Relaxed crystal structures

InSeCl (P21/m), relaxed in r2SCAN+rVV10:
{"group": "P2_1/m", "cell": {"a": 6.492, "b": 3.989, "c": 6.567, "beta": 108.38}, "sites": [["In", "2e", 0.2037, 0.25, -0.0488], ["Se", "2e", 1.0311, 0.25, 0.2693], ["Cl", "2e", 0.5083, 0.25, 0.7879]]}

Cd7Se6Cl2 (P-4m2), relaxed in r2SCAN+rVV10:
{"group": "P-4m2", "cell": {"a": 4.308, "c": 22.618}, "sites": [["Cd", "1a", 0, 0, 0], ["Se", "2g", 0, 0.5, 0.0676], ["Cd", "2f", 0.5, 0.5, 0.1351], ["Se", "2g", 0.5, 0, 0.2027], ["Cd", "2e", 0, 0, 0.2703], ["Se", "2g", 0, 0.5, 0.3377], ["Cd", "2f", 0.5, 0.5, 0.4041], ["Cl", "2g", 0.5, 0, 0.4617]]}

Hg3Se2Cl2 (P-4m2), relaxed in r2SCAN+rVV10:
{"group": "P-4m2", "cell": {"a": 4.373, "c": 10.263}, "sites": [["Hg", "1a", 0, 0, 0], ["Se", "2g", 0, 0.5, 0.1473], ["Hg", "2f", 0.5, 0.5, 0.2894], ["Cl", "2g", 0.5, 0, 0.4209]]}
